Relaxed crystal structures

RbTa3O6 (P-62m), relaxed in r2SCAN+rVV10:
{"group": "P-62m", "cell": {"a": 5.084, "c": 7.075}, "sites": [["Rb", "1b", 0, 0, 0.5], ["Ta", "3f", 0.3242, 0, 0], ["O", "6i", 0.6616, 0, 0.1719]]}

Ta3O7 (I-4m2), relaxed in r2SCAN+rVV10:
{"group": "I-4m2", "cell": {"a": 3.868, "c": 18.098}, "sites": [["Ta", "2a", 0, 0, 0], ["Ta", "4f", 0, 0.5, 0.1453], ["O", "2c", 0, 0.5, 0.25], ["O", "4f", 0, 0.5, 0.023], ["O", "4e", 0, 0, 0.1129], ["O", "4e", 0, 0, 0.3573]]}

KTa2O5 (Cmmm), relaxed in r2SCAN+rVV10:
{"group": "Cmmm", "cell": {"a": 4.088, "b": 12.34, "c": 3.909}, "sites": [["K", "2c", 0.5, 0, 0.5], ["Ta", "4i", 0, 0.1595, 0], ["O", "2a", 0, 0, 0], ["O", "4i", 0, 0.3339, 0], ["O", "4j", 0, 0.1587, 0.5]]}

KTaNbO5 (Amm2), relaxed in r2SCAN+rVV10:
{"group": "Amm2", "cell": {"a": 3.909, "b": 4.092, "c": 12.373}, "sites": [["K", "2b", 0.5, 0, 0.5], ["Ta", "2a", 0, 0, 0.1609], ["Nb", "2a", 0, 0, 0.8424], ["O", "2a", 0, 0, 0.0036], ["O", "2a", 0, 0, 0.3345], ["O", "2a", 0, 0, 0.6673], ["O", "2b", 0.5, 0, 0.1611], ["O", "2b", 0.5, 0, 0.8442]]}

Na2TaWO6 (P4/mmm), relaxed in r2SCAN+rVV10:
{"group": "P4/mmm", "cell": {"a": 3.904, "c": 7.806}, "sites": [["Na", "2h", 0.5, 0.5, 0.249], ["Ta", "1a", 0, 0, 0], ["W", "1b", 0, 0, 0.5], ["O", "2f", 0, 0.5, 0], ["O", "2e", 0, 0.5, 0.5], ["O", "2g", 0, 0, 0.2537]]}

TaNbO4 (Cmmm), relaxed in r2SCAN+rVV10:
{"group": "Cmmm", "cell": {"a": 6.991, "b": 6.976, "c": 2.878}, "sites": [["Ta", "2a", 0, 0, 0], ["Nb", "2c", 0.5, 0, 0.5], ["O", "4g", 0.2838, 0, 0], ["O", "4j", 0, 0.21, 0.5]]}
